Relaxed structures from a DFT study of Ag on C's site in C (Fd-3m)

They can include metastable forms and reference structures, such as a clean host or a free molecule. Learned potentials proposed many of the starting structures, and made any amorphous part.

The perfect supercell (C256), relaxed in r2SCAN:
256
Lattice="-7.1201 7.1201 7.1201 7.1201 -7.1201 7.1201 7.1201 7.1201 -7.1201" pbc="T T T"
C 6.229 6.23 -6.23
C 7.119 5.34 -5.34
C 5.339 7.12 -5.34
C 6.229 4.45 -4.45
C 4.449 6.23 -4.45
C 3.559 3.56 -3.56
C 7.119 3.56 -3.56
C 5.339 5.34 -3.56
C 3.559 7.12 -3.56
C 2.669 2.67 -2.67
C 6.229 2.67 -2.67
C 9.789 2.67 -2.67
C 4.449 4.45 -2.67
C 8.01 4.45 -2.67
C 2.669 6.23 -2.67
C 6.229 6.23 -2.67
C 4.449 8.01 -2.67
C 2.669 9.79 -2.67
C 3.559 1.78 -1.78
C 7.119 1.78 -1.78
C 10.68 1.78 -1.78
C 1.779 3.56 -1.78
C 5.339 3.56 -1.78
C 8.9 3.56 -1.78
C 3.559 5.34 -1.78
C 7.119 5.34 -1.78
C 1.779 7.12 -1.78
C 5.339 7.12 -1.78
C 3.559 8.9 -1.78
C 1.779 10.68 -1.78
C 2.669 0.89 -0.89
C 6.229 0.89 -0.89
C 9.79 0.89 -0.89
C 0.889 2.67 -0.89
C 4.449 2.67 -0.89
C 8.009 2.67 -0.89
C 2.669 4.45 -0.89
C 6.229 4.45 -0.89
C 0.889 6.23 -0.89
C 4.449 6.23 -0.89
C 2.669 8.01 -0.89
C 0.889 9.79 -0.89
C -0.001 0 0
C 3.559 0 0
C 7.119 0 0
C 10.68 0 0
C 1.779 1.78 0
C 5.339 1.78 0
C 8.9 1.78 0
C -0.001 3.56 0
C 3.559 3.56 0
C 7.119 3.56 0
C 1.779 5.34 0
C 5.339 5.34 0
C -0.001 7.12 0
C 3.559 7.12 0
C 1.779 8.9 0
C -0.001 10.68 0
C 2.669 -0.89 0.89
C 6.229 -0.89 0.89
C 9.79 -0.89 0.89
C 0.889 0.89 0.89
C 4.449 0.89 0.89
C 8.01 0.89 0.89
C 11.57 0.89 0.89
C -0.891 2.67 0.89
C 2.669 2.67 0.89
C 6.229 2.67 0.89
C 9.79 2.67 0.89
C 0.889 4.45 0.89
C 4.449 4.45 0.89
C 8.009 4.45 0.89
C -0.891 6.23 0.89
C 2.669 6.23 0.89
C 6.229 6.23 0.89
C 0.889 8.01 0.89
C 4.449 8.01 0.89
C -0.891 9.79 0.89
C 2.669 9.79 0.89
C 0.889 11.57 0.89
C 3.559 -1.78 1.78
C 7.119 -1.78 1.78
C 10.68 -1.78 1.78
C 1.779 0 1.78
C 5.339 0 1.78
C 8.9 0 1.78
C -0.001 1.78 1.78
C 3.559 1.78 1.78
C 7.12 1.78 1.78
C 10.68 1.78 1.78
C -1.781 3.56 1.78
C 1.779 3.56 1.78
C 5.339 3.56 1.78
C 8.899 3.56 1.78
C -0.001 5.34 1.78
C 3.559 5.34 1.78
C 7.119 5.34 1.78
C -1.781 7.12 1.78
C 1.779 7.12 1.78
C 5.339 7.12 1.78
C -0.001 8.9 1.78
C 3.559 8.9 1.78
C -1.781 10.68 1.78
C 1.779 10.68 1.78
C 2.669 -2.67 2.67
C 6.229 -2.67 2.67
C 9.79 -2.67 2.67
C 0.889 -0.89 2.67
C 4.449 -0.89 2.67
C 8.009 -0.89 2.67
C -0.891 0.89 2.67
C 2.669 0.89 2.67
C 6.229 0.89 2.67
C 9.79 0.89 2.67
C -2.671 2.67 2.67
C 0.889 2.67 2.67
C 4.449 2.67 2.67
C 8.009 2.67 2.67
C -0.891 4.45 2.67
C 2.669 4.45 2.67
C 6.229 4.45 2.67
C -2.671 6.23 2.67
C 0.889 6.23 2.67
C 4.449 6.23 2.67
C -0.891 8.01 2.67
C 2.669 8.01 2.67
C -2.671 9.79 2.67
C 0.889 9.79 2.67
C 3.559 -3.56 3.56
C 7.119 -3.56 3.56
C 1.779 -1.78 3.56
C 5.339 -1.78 3.56
C 8.9 -1.78 3.56
C -0.001 0 3.56
C 3.559 0 3.56
C 7.119 0 3.56
C -1.781 1.78 3.56
C 1.779 1.78 3.56
C 5.339 1.78 3.56
C 8.9 1.78 3.56
C -3.561 3.56 3.56
C -0.001 3.56 3.56
C 3.559 3.56 3.56
C 7.119 3.56 3.56
C -1.781 5.34 3.56
C 1.779 5.34 3.56
C 5.339 5.34 3.56
C -3.561 7.12 3.56
C -0.001 7.12 3.56
C 3.559 7.12 3.56
C -1.781 8.9 3.56
C 1.779 8.9 3.56
C 6.229 -4.45 4.45
C 4.449 -2.67 4.45
C 8.009 -2.67 4.45
C 2.669 -0.89 4.45
C 6.229 -0.89 4.45
C 0.889 0.89 4.45
C 4.449 0.89 4.45
C 8.009 0.89 4.45
C -0.891 2.67 4.45
C 2.669 2.67 4.45
C 6.229 2.67 4.45
C -2.671 4.45 4.45
C 0.889 4.45 4.45
C 4.449 4.45 4.45
C 8.01 4.45 4.45
C -4.451 6.23 4.45
C -0.891 6.23 4.45
C 2.669 6.23 4.45
C 6.229 6.23 4.45
C -2.671 8.01 4.45
C 0.889 8.01 4.45
C 4.449 8.01 4.45
C 7.119 -5.34 5.34
C 5.339 -3.56 5.34
C 3.559 -1.78 5.34
C 7.119 -1.78 5.34
C 1.779 0 5.34
C 5.339 0 5.34
C -0.001 1.78 5.34
C 3.559 1.78 5.34
C 7.119 1.78 5.34
C -1.781 3.56 5.34
C 1.779 3.56 5.34
C 5.339 3.56 5.34
C -3.561 5.34 5.34
C -0.001 5.34 5.34
C 3.559 5.34 5.34
C 7.12 5.34 5.34
C -5.341 7.12 5.34
C -1.781 7.12 5.34
C 1.779 7.12 5.34
C 5.339 7.12 5.34
C 6.229 -6.23 6.23
C 4.449 -4.45 6.23
C 2.669 -2.67 6.23
C 6.229 -2.67 6.23
C 0.889 -0.89 6.23
C 4.449 -0.89 6.23
C -0.891 0.89 6.23
C 2.669 0.89 6.23
C 6.229 0.89 6.23
C -2.671 2.67 6.23
C 0.889 2.67 6.23
C 4.449 2.67 6.23
C -4.451 4.45 6.23
C -0.891 4.45 6.23
C 2.669 4.45 6.23
C 6.229 4.45 6.23
C -6.231 6.23 6.23
C -2.671 6.23 6.23
C 0.889 6.23 6.23
C 4.449 6.23 6.23
C 5.339 -5.34 7.12
C 3.559 -3.56 7.12
C 1.779 -1.78 7.12
C 5.339 -1.78 7.12
C -0.001 0 7.12
C 3.559 0 7.12
C -1.781 1.78 7.12
C 1.779 1.78 7.12
C 5.339 1.78 7.12
C -3.561 3.56 7.12
C -0.001 3.56 7.12
C 3.559 3.56 7.12
C -5.341 5.34 7.12
C -1.781 5.34 7.12
C 1.779 5.34 7.12
C 5.339 5.34 7.12
C 4.449 -2.67 8.01
C 2.669 -0.89 8.01
C 0.889 0.89 8.01
C 4.449 0.89 8.01
C -0.891 2.67 8.01
C 2.669 2.67 8.01
C -2.671 4.45 8.01
C 0.889 4.45 8.01
C 4.449 4.45 8.01
C 3.559 -1.78 8.9
C 1.779 0 8.9
C -0.001 1.78 8.9
C 3.559 1.78 8.9
C -1.781 3.56 8.9
C 1.779 3.56 8.9
C 2.669 -2.67 9.79
C 0.889 -0.89 9.79
C -0.891 0.89 9.79
C 2.669 0.89 9.79
C -2.671 2.67 9.79
C 0.889 2.67 9.79
C 1.779 -1.78 10.68
C -0.001 0 10.68
C -1.781 1.78 10.68
C 1.779 1.78 10.68
C 0.889 0.89 11.57

A periodic cell (AgC255, charge +1), relaxed in r2SCAN:
256
Lattice="-7.1201 7.1201 7.1201 7.1201 -7.1201 7.1201 7.1201 7.1201 -7.1201" pbc="T T T"
C 6.226 6.229 -6.224
C 7.114 5.343 -5.34
C 5.338 7.12 -5.335
C 9.75 4.483 -4.461
C 6.227 4.45 -4.45
C 4.45 6.23 -4.447
C 3.565 3.56 -3.559
C 7.115 3.56 -3.561
C 10.638 3.587 -3.578
C 5.34 5.34 -3.56
C 8.883 5.354 -3.563
C 3.563 7.124 -3.559
C 2.681 2.673 -2.666
C 4.453 4.45 -2.67
C 8.004 4.451 -2.673
C 2.679 6.239 -2.669
C 6.23 6.23 -2.673
C 4.451 8.012 -2.672
C 3.565 1.781 -1.778
C 7.114 1.779 -1.778
C 1.802 3.567 -1.767
C 5.341 3.557 -1.783
C 8.893 3.559 -1.779
C 3.566 5.343 -1.78
C 7.12 5.337 -1.786
C 1.782 7.124 -1.782
C 5.341 7.12 -1.785
C 3.557 8.901 -1.785
C 10.624 1.766 -1.724
C 2.677 0.893 -0.886
C 6.226 0.89 -0.888
C 4.453 2.671 -0.888
C 8.002 2.667 -0.886
C 11.569 2.666 -0.869
C 6.231 4.442 -0.899
C 9.792 4.446 -0.892
C 2.683 4.456 -0.882
C 0.895 6.239 -0.884
C 4.453 6.229 -0.896
C 2.665 8.013 -0.898
C 4.446 9.793 -0.901
C 2.662 11.576 -0.903
C 9.74 0.884 -0.84
C 0.939 2.676 -0.841
C 0 0.001 0.007
C 3.561 0.004 -0.002
C 7.112 -0.001 0.006
C 10.667 -0.007 0.023
C 1.804 1.782 0.025
C 5.34 1.78 0.002
C 8.875 1.778 0.025
C 0.013 3.567 0.023
C 3.567 3.562 0.006
C 7.118 3.556 -0.002
C 10.679 3.559 0.007
C 1.785 5.344 0.005
C 5.343 5.326 -0.017
C -0.002 7.124 0.002
C 3.559 7.121 -0.007
C 1.755 8.902 -0.025
C 3.547 10.688 -0.023
C 2.62 9.796 0.841
C 2.664 -0.881 0.885
C 6.225 -0.89 0.891
C 9.782 -0.896 0.903
C 0.894 0.893 0.898
C 4.451 0.891 0.892
C 7.995 0.889 0.905
C 11.566 0.888 0.901
C -0.887 2.673 0.901
C 2.684 2.672 0.905
C 6.228 2.669 0.892
C 9.786 2.667 0.898
C 4.455 4.45 0.891
C 8.015 4.441 0.885
C 0.897 4.456 0.903
C -0.89 6.239 0.899
C 2.672 6.235 0.893
C 6.241 6.198 0.85
C 0.882 8.013 0.886
C 4.449 8.015 0.869
C 0.877 11.576 0.883
C 5.358 7.094 1.738
C 3.504 8.915 1.724
C 3.55 -1.766 1.771
C 7.117 -1.783 1.782
C 10.68 -1.783 1.786
C 1.778 0.004 1.782
C 5.338 0 1.781
C 8.894 -0.001 1.788
C 0.002 1.781 1.786
C 3.567 1.781 1.787
C 7.113 1.779 1.787
C 10.678 1.779 1.786
C -1.779 3.56 1.785
C 1.786 3.562 1.788
C 5.341 3.56 1.781
C 8.902 3.556 1.782
C -0.001 5.343 1.786
C 3.562 5.344 1.782
C 7.129 5.326 1.771
C -1.779 7.124 1.783
C 1.773 7.121 1.78
C -0.006 8.901 1.778
C -1.781 10.677 1.783
C 1.757 10.688 1.767
C 4.232 9.968 2.453
C 6.224 -2.668 2.676
C 9.796 -2.669 2.673
C 0.881 -0.882 2.669
C 4.447 -0.887 2.668
C 8.009 -0.89 2.675
C -0.891 0.892 2.673
C 2.671 0.891 2.671
C 6.227 0.89 2.673
C 9.788 0.89 2.674
C -2.669 2.669 2.673
C 0.892 2.671 2.674
C 4.453 2.67 2.673
C 8.008 2.669 2.671
C 2.67 4.45 2.675
C 6.232 4.447 2.668
C -0.89 4.45 2.673
C -2.667 6.23 2.67
C 0.884 6.229 2.673
C 4.456 6.229 2.676
C -0.893 8.012 2.671
C 2.649 8.015 2.669
C -2.668 9.789 2.671
C 0.878 9.793 2.666
C 7.161 -3.534 3.579
C 5.34 -1.778 3.56
C 8.917 -1.766 3.563
C -0.004 0.004 3.559
C 3.561 0.001 3.559
C 7.119 0 3.562
C -1.78 1.78 3.56
C 1.782 1.78 3.56
C 5.34 1.78 3.56
C 8.898 1.78 3.56
C -3.557 3.557 3.559
C -0.004 3.557 3.561
C 3.561 3.56 3.562
C 7.119 3.56 3.559
C -1.78 5.34 3.56
C 1.763 5.326 3.563
C 5.34 5.338 3.56
C -3.555 7.12 3.559
C -0.005 7.12 3.561
C 3.518 7.094 3.579
C -1.78 8.9 3.56
C 1.765 8.9 3.56
C 4.456 -2.668 4.444
C 2.67 -0.89 4.445
C 0.892 0.89 4.447
C 4.453 0.89 4.447
C 8.008 0.891 4.449
C -0.891 2.669 4.448
C 2.671 2.669 4.449
C 6.227 2.67 4.447
C 9.788 2.671 4.447
C 8.009 4.45 4.445
C -2.67 4.45 4.447
C -4.445 6.229 4.447
C 6.224 6.229 4.444
C -2.668 8.012 4.449
C -0.893 9.789 4.449
C 8.049 -2.637 4.461
C 6.232 -0.887 4.453
C 0.881 4.442 4.451
C 4.447 4.447 4.453
C -0.893 6.23 4.45
C 2.63 6.198 4.461
C 0.878 8.008 4.454
C 2.649 9.786 4.451
C 6.447 -4.272 4.668
C 4.232 7.833 4.668
C 3.562 -1.783 5.338
C 7.129 -1.766 5.35
C 1.786 -0.001 5.333
C 5.341 0 5.339
C 0.002 1.779 5.335
C 3.567 1.779 5.333
C 7.113 1.781 5.333
C -1.782 3.56 5.335
C 1.778 3.556 5.338
C 5.338 3.56 5.339
C 8.894 3.562 5.333
C -3.56 5.343 5.334
C -0.006 5.337 5.34
C 3.55 5.326 5.35
C 7.117 5.344 5.338
C -5.333 7.121 5.341
C -1.781 7.124 5.337
C 7.175 -5.325 5.396
C 5.358 -3.534 5.382
C 1.757 7.113 5.353
C 5.321 7.094 5.382
C 0.897 -0.896 6.217
C 4.455 -0.89 6.229
C -0.887 0.888 6.219
C 2.684 0.889 6.216
C 6.228 0.891 6.228
C 0.894 2.667 6.222
C 4.451 2.669 6.228
C 7.995 2.672 6.216
C 2.664 4.441 6.236
C 6.225 4.45 6.229
C -0.894 4.451 6.224
C -2.671 6.239 6.221
C 0.877 6.224 6.238
C 6.23 -6.226 6.251
C 6.241 -2.637 6.27
C 4.439 6.198 6.27
C 5.34 -5.34 7.135
C 1.785 -1.784 7.115
C 5.343 -1.766 7.137
C 0.013 -0.007 7.097
C 3.567 -0.001 7.114
C -1.78 1.78 7.106
C 1.804 1.778 7.095
C 5.34 1.78 7.118
C 0 3.559 7.113
C 3.561 3.556 7.122
C 7.112 3.562 7.114
C -5.345 5.344 7.115
C 1.775 5.336 7.125
C 5.337 5.326 7.137
C -1.783 5.354 7.103
C 4.453 -2.669 8.016
C 2.683 -0.896 8.003
C 0.939 0.884 7.961
C 4.453 0.89 8.008
C -0.89 2.666 7.989
C 2.677 2.667 8.006
C 6.226 2.671 8.008
C 0.887 4.446 8.013
C 4.449 4.442 8.019
C -2.681 4.483 7.971
C 0.056 1.766 8.844
C 3.566 -1.783 8.9
C 1.802 -0.007 8.887
C 3.565 1.779 8.898
C -1.799 3.587 8.858
C 1.787 3.559 8.9
C -0.673 0.712 9.573
C 2.679 -2.678 9.789
C 0.929 -0.922 9.779
C 2.681 0.888 9.786
C 0.911 2.666 9.789
C 1.797 -1.794 10.677
C 0.041 -0.026 10.662
Ag -1.78 1.78 10.68
C 1.794 1.78 10.68
C 0.911 0.894 11.571
C 0.887 -0.885 13.348

The perfect supercell (C256), relaxed in HSE06:
256
Lattice="-7.0907 7.0907 7.0907 7.0907 -7.0907 7.0907 7.0907 7.0907 -7.0907" pbc="T T T"
C 6.204 6.204 -6.204
C 7.09 5.318 -5.318
C 5.317 7.091 -5.318
C 6.204 4.432 -4.431
C 4.431 6.204 -4.431
C 3.545 3.545 -3.545
C 7.09 3.545 -3.545
C 5.317 5.318 -3.545
C 3.545 7.091 -3.545
C 2.658 2.659 -2.659
C 6.204 2.659 -2.659
C 9.749 2.659 -2.659
C 4.431 4.432 -2.659
C 7.976 4.432 -2.659
C 2.658 6.204 -2.659
C 6.204 6.204 -2.659
C 4.431 7.977 -2.659
C 2.658 9.75 -2.659
C 3.545 1.773 -1.772
C 7.09 1.773 -1.772
C 10.636 1.773 -1.772
C 1.772 3.545 -1.772
C 5.317 3.545 -1.772
C 8.863 3.545 -1.772
C 3.545 5.318 -1.772
C 7.09 5.318 -1.772
C 1.772 7.091 -1.772
C 5.317 7.091 -1.772
C 3.545 8.863 -1.772
C 1.772 10.636 -1.772
C 2.658 0.886 -0.886
C 6.204 0.886 -0.886
C 9.749 0.886 -0.886
C 0.886 2.659 -0.886
C 4.431 2.659 -0.886
C 7.976 2.659 -0.886
C 2.658 4.432 -0.886
C 6.204 4.432 -0.886
C 0.886 6.204 -0.886
C 4.431 6.204 -0.886
C 2.658 7.977 -0.886
C 0.886 9.75 -0.886
C -0.001 0 0
C 3.545 0 0
C 7.09 0 0
C 10.636 0 0
C 1.772 1.773 0
C 5.317 1.773 0
C 8.863 1.773 0
C -0.001 3.545 0
C 3.545 3.545 0
C 7.09 3.545 0
C 1.772 5.318 0
C 5.317 5.318 0
C -0.001 7.091 0
C 3.545 7.091 0
C 1.772 8.863 0
C -0.001 10.636 0
C 2.658 -0.886 0.887
C 6.204 -0.886 0.887
C 9.749 -0.886 0.887
C 0.886 0.886 0.887
C 4.431 0.886 0.887
C 7.976 0.886 0.887
C 11.522 0.886 0.887
C -0.887 2.659 0.887
C 2.658 2.659 0.887
C 6.204 2.659 0.887
C 9.749 2.659 0.887
C 0.886 4.432 0.887
C 4.431 4.432 0.887
C 7.976 4.432 0.887
C -0.887 6.204 0.887
C 2.658 6.204 0.887
C 6.204 6.204 0.887
C 0.886 7.977 0.887
C 4.431 7.977 0.887
C -0.887 9.75 0.887
C 2.658 9.75 0.887
C 0.886 11.522 0.887
C 3.545 -1.773 1.773
C 7.09 -1.773 1.773
C 10.635 -1.773 1.773
C 1.772 0 1.773
C 5.317 0 1.773
C 8.863 0 1.773
C -0.001 1.773 1.773
C 3.545 1.773 1.773
C 7.09 1.773 1.773
C 10.635 1.773 1.773
C -1.773 3.545 1.773
C 1.772 3.545 1.773
C 5.317 3.545 1.773
C 8.863 3.545 1.773
C -0.001 5.318 1.773
C 3.545 5.318 1.773
C 7.09 5.318 1.773
C -1.773 7.091 1.773
C 1.772 7.091 1.773
C 5.317 7.091 1.773
C -0.001 8.863 1.773
C 3.545 8.863 1.773
C -1.773 10.636 1.773
C 1.772 10.636 1.773
C 2.658 -2.659 2.659
C 6.204 -2.659 2.659
C 9.749 -2.659 2.659
C 0.886 -0.886 2.659
C 4.431 -0.886 2.659
C 7.976 -0.886 2.659
C -0.887 0.886 2.659
C 2.658 0.886 2.659
C 6.204 0.886 2.659
C 9.749 0.886 2.659
C -2.66 2.659 2.659
C 0.886 2.659 2.659
C 4.431 2.659 2.659
C 7.976 2.659 2.659
C -0.887 4.432 2.659
C 2.658 4.432 2.659
C 6.204 4.432 2.659
C -2.66 6.204 2.659
C 0.886 6.204 2.659
C 4.431 6.204 2.659
C -0.887 7.977 2.659
C 2.658 7.977 2.659
C -2.66 9.75 2.659
C 0.886 9.75 2.659
C 3.545 -3.545 3.546
C 7.09 -3.545 3.546
C 1.772 -1.773 3.546
C 5.317 -1.773 3.546
C 8.863 -1.773 3.546
C -0.001 0 3.546
C 3.545 0 3.546
C 7.09 0 3.546
C -1.773 1.773 3.546
C 1.772 1.773 3.546
C 5.317 1.773 3.546
C 8.863 1.773 3.546
C -3.546 3.545 3.546
C -0.001 3.545 3.546
C 3.545 3.545 3.546
C 7.09 3.545 3.546
C -1.773 5.318 3.546
C 1.772 5.318 3.546
C 5.317 5.318 3.546
C -3.546 7.091 3.546
C -0.001 7.091 3.546
C 3.545 7.091 3.546
C -1.773 8.863 3.546
C 1.772 8.863 3.546
C 6.204 -4.432 4.432
C 4.431 -2.659 4.432
C 7.976 -2.659 4.432
C 2.658 -0.886 4.432
C 6.204 -0.886 4.432
C 0.886 0.886 4.432
C 4.431 0.886 4.432
C 7.976 0.886 4.432
C -0.887 2.659 4.432
C 2.658 2.659 4.432
C 6.204 2.659 4.432
C -2.66 4.432 4.432
C 0.886 4.432 4.432
C 4.431 4.432 4.432
C 7.976 4.432 4.432
C -4.432 6.204 4.432
C -0.887 6.204 4.432
C 2.658 6.204 4.432
C 6.204 6.204 4.432
C -2.66 7.977 4.432
C 0.886 7.977 4.432
C 4.431 7.977 4.432
C 7.09 -5.318 5.318
C 5.317 -3.545 5.318
C 3.545 -1.773 5.318
C 7.09 -1.773 5.318
C 1.772 0 5.318
C 5.317 0 5.318
C -0.001 1.773 5.318
C 3.545 1.773 5.318
C 7.09 1.773 5.318
C -1.773 3.545 5.318
C 1.772 3.545 5.318
C 5.317 3.545 5.318
C -3.546 5.318 5.318
C -0.001 5.318 5.318
C 3.545 5.318 5.318
C 7.09 5.318 5.318
C -5.319 7.091 5.318
C -1.773 7.091 5.318
C 1.772 7.091 5.318
C 5.317 7.091 5.318
C 6.204 -6.204 6.205
C 4.431 -4.432 6.205
C 2.658 -2.659 6.205
C 6.204 -2.659 6.205
C 0.886 -0.886 6.205
C 4.431 -0.886 6.205
C -0.887 0.886 6.205
C 2.658 0.886 6.205
C 6.204 0.886 6.205
C -2.66 2.659 6.205
C 0.886 2.659 6.205
C 4.431 2.659 6.205
C -4.432 4.432 6.205
C -0.887 4.432 6.205
C 2.658 4.432 6.205
C 6.204 4.432 6.205
C -6.205 6.204 6.205
C -2.66 6.204 6.205
C 0.886 6.204 6.205
C 4.431 6.204 6.205
C 5.317 -5.318 7.091
C 3.545 -3.545 7.091
C 1.772 -1.773 7.091
C 5.317 -1.773 7.091
C -0.001 0 7.091
C 3.545 0 7.091
C -1.773 1.773 7.091
C 1.772 1.773 7.091
C 5.317 1.773 7.091
C -3.546 3.545 7.091
C -0.001 3.545 7.091
C 3.545 3.545 7.091
C -5.319 5.318 7.091
C -1.773 5.318 7.091
C 1.772 5.318 7.091
C 5.317 5.318 7.091
C 4.431 -2.659 7.977
C 2.658 -0.886 7.977
C 0.886 0.886 7.977
C 4.431 0.886 7.977
C -0.887 2.659 7.977
C 2.658 2.659 7.977
C -2.66 4.432 7.977
C 0.886 4.432 7.977
C 4.431 4.432 7.977
C 3.545 -1.773 8.864
C 1.772 0 8.864
C -0.001 1.773 8.864
C 3.545 1.773 8.864
C -1.773 3.545 8.864
C 1.772 3.545 8.864
C 2.658 -2.659 9.75
C 2.658 0.886 9.75
C 0.886 2.659 9.75
C 0.886 -0.886 9.75
C -0.887 0.886 9.75
C -2.66 2.659 9.75
C 1.772 -1.773 10.636
C -0.001 0 10.636
C -1.773 1.773 10.636
C 1.772 1.773 10.636
C 0.886 0.886 11.523
